Relaxed structures: P213 RuSi(110) on Pm-3m Ca3SnO(110)

1 cell of RuSi(110) on 1 of Ca3SnO(110), with [001] along [001]; the film is strained by +2.3% and +2.3% in the plane and −1.7% along its normal. The learned potential PET-MAD placed the film on the substrate, for up to three pairs of terminations. DFT then relaxed up to 6 Å on each side of the interface, with the rest of the substrate held and the rest of the film rigid, and the same atoms of each slab alone.

The interface (21 Ca, 7 O, 28 Ru, 28 Si and 7 Sn atoms), relaxed in r2SCAN+rVV10:
91
Lattice="4.8088 0 0 0 6.8006 0 0 0 60.48" pbc="T T F"
Ca 2.397 5.445 7.113
Ca 4.806 3.309 8.422
O 2.398 3.603 8.466
Sn 4.805 6.731 8.518
Ca 2.404 1.62 9.954
Ca 2.404 5.021 10.297
Ca 4.808 0.031 11.86
Sn 4.806 3.364 11.877
O 2.401 6.799 11.89
Ca 2.404 1.7 13.548
Ca 2.404 5.101 13.548
Sn 0 0 15.248
Ca 0 3.4 15.248
O 2.404 3.4 15.248
Ca 2.404 1.7 16.948
Ca 2.404 5.101 16.948
Ca 0 0 18.649
O 2.404 0 18.649
Sn 0 3.4 18.649
Ca 2.404 1.7 20.349
Ca 2.404 5.101 20.349
Sn 0 0 22.049
Ca 0 3.4 22.049
O 2.404 3.4 22.049
Ca 2.404 1.7 23.749
Ca 2.404 5.101 23.749
Ca 0.007 0.041 25.43
Sn 0.009 3.39 25.41
O 2.413 6.796 25.433
Ca 2.411 4.969 27.003
Ca 2.427 1.614 27.297
O 2.436 3.45 28.595
Sn 4.793 6.704 28.816
Ca 0.045 3.172 28.924
Ca 2.566 4.996 30.26
Si 1.132 0.517 31.19
Ru 3.606 1.056 31.67
Si 0.188 3.064 31.97
Ru 2.561 3.56 32.632
Ru 0.202 5.383 32.559
Si 2.717 5.951 33.183
Ru 1.268 1.166 33.419
Si 3.537 1.862 33.956
Si 1.077 3.736 34.424
Ru 3.68 4.578 35.019
Si 0.299 6.474 34.999
Ru 2.517 0.323 35.82
Ru 0.104 2.014 35.866
Si 2.685 2.633 36.638
Ru 1.285 4.59 36.629
Si 3.487 5.439 37.222
Si 1.081 0.309 37.695
Ru 3.688 1.161 38.286
Si 0.283 3.117 38.276
Ru 2.509 3.738 39.068
Ru 0.102 5.412 39.116
Ru 1.285 1.19 39.897
Si 2.685 6.033 39.906
Si 3.487 2.038 40.49
Si 1.081 3.709 40.962
Si 0.283 6.517 41.544
Ru 3.688 4.562 41.554
Ru 2.509 0.337 42.335
Ru 0.102 2.012 42.384
Si 2.685 2.633 43.173
Ru 1.285 4.59 43.165
Si 3.487 5.439 43.758
Si 1.081 0.309 44.23
Ru 3.688 1.161 44.822
Si 0.283 3.117 44.812
Ru 2.509 3.738 45.603
Ru 0.102 5.412 45.652
Ru 1.285 1.19 46.433
Si 2.685 6.033 46.441
Si 3.487 2.038 47.026
Si 1.081 3.709 47.498
Ru 3.688 4.562 48.089
Si 0.283 6.517 48.08
Ru 2.516 0.331 48.843
Ru 0.11 2.023 48.904
Si 2.708 2.674 49.715
Ru 1.269 4.588 49.701
Si 3.534 5.393 50.297
Si 1.105 0.411 50.731
Ru 3.683 1.105 51.273
Si 0.31 3.201 51.555
Ru 2.649 3.752 52.054
Ru 0.189 5.545 52.17
Si 2.602 6.095 52.707
Ru 1.236 1.337 52.898
Si 3.598 1.976 53.428

The strained slab of P213 RuSi(110) alone (28 Ru and 28 Si atoms), relaxed in r2SCAN+rVV10:
56
Lattice="4.8088 0 0 0 6.8006 0 0 0 35.84" pbc="T T F"
Si 1.253 0.369 6.839
Ru 3.72 1.097 7.379
Si 0.255 3.113 7.477
Ru 2.619 3.658 8.118
Ru 0.278 5.411 8.215
Si 2.757 5.994 8.707
Ru 1.338 1.235 9.009
Si 3.567 1.99 9.525
Si 1.146 3.755 9.963
Ru 3.724 4.606 10.572
Si 0.351 6.514 10.568
Ru 2.558 0.36 11.392
Ru 0.145 2.053 11.43
Si 2.727 2.664 12.198
Ru 1.327 4.621 12.189
Si 3.53 5.47 12.782
Si 1.123 0.34 13.254
Ru 3.73 1.193 13.846
Si 0.325 3.148 13.836
Ru 2.551 3.769 14.627
Ru 0.144 5.444 14.676
Ru 1.327 1.221 15.457
Si 2.727 6.064 15.465
Si 3.53 2.07 16.05
Si 1.123 3.74 16.522
Ru 3.73 4.593 17.114
Si 0.325 6.548 17.104
Ru 2.551 0.368 17.895
Ru 0.144 2.043 17.944
Si 2.727 2.664 18.733
Ru 1.327 4.621 18.725
Si 3.53 5.47 19.318
Si 1.123 0.34 19.79
Ru 3.73 1.193 20.381
Si 0.325 3.148 20.372
Ru 2.551 3.769 21.163
Ru 0.144 5.444 21.212
Ru 1.327 1.221 21.993
Si 2.727 6.064 22.001
Si 3.53 2.07 22.586
Si 1.123 3.74 23.058
Ru 3.73 4.593 23.649
Si 0.325 6.548 23.64
Ru 2.558 0.362 24.403
Ru 0.152 2.055 24.464
Si 2.75 2.705 25.275
Ru 1.311 4.619 25.261
Si 3.576 5.424 25.857
Si 1.147 0.443 26.291
Ru 3.726 1.136 26.832
Si 0.353 3.232 27.115
Ru 2.691 3.783 27.614
Ru 0.232 5.576 27.73
Si 2.644 6.126 28.267
Ru 1.278 1.369 28.458
Si 3.64 2.007 28.988
